Relaxed structures from a DFT study of gaseous CFCl3; name: trichlorofluoromethane

They can include metastable forms and fragments. An ion may have rearranged or come apart. Learned potentials proposed many of the starting structures.

The neutral form of CFCl3 (1 C, 3 Cl and 1 F atoms, singlet), relaxed in ωB97X-D3(BJ):
5
pbc="F F F"
C 0.049 -0.035 -0.027
F 1.042 -0.751 -0.579
Cl 0.56 1.643 0.073
Cl -0.274 -0.675 1.578
Cl -1.376 -0.183 -1.045

The cation of CFCl3 (1 C, 3 Cl and 1 F atoms, charge +1, doublet), relaxed in ωB97X-D3(BJ):
5
pbc="F F F"
C 0.53 0.027 0.335
F 1.083 -0.717 -0.526
Cl 0.624 1.638 0.127
Cl -0.187 -0.684 1.611
Cl -2.051 -0.263 -1.547

The anion of CFCl3 (1 C, 3 Cl and 1 F atoms, charge -1, doublet), relaxed in ωB97X-D3(BJ):
5
pbc="F F F"
C -0.058 -0.164 -0.045
F 0.782 -0.875 -0.814
Cl 1.174 2.013 0.306
Cl -0.319 -1.035 1.471
Cl -1.579 0.062 -0.918
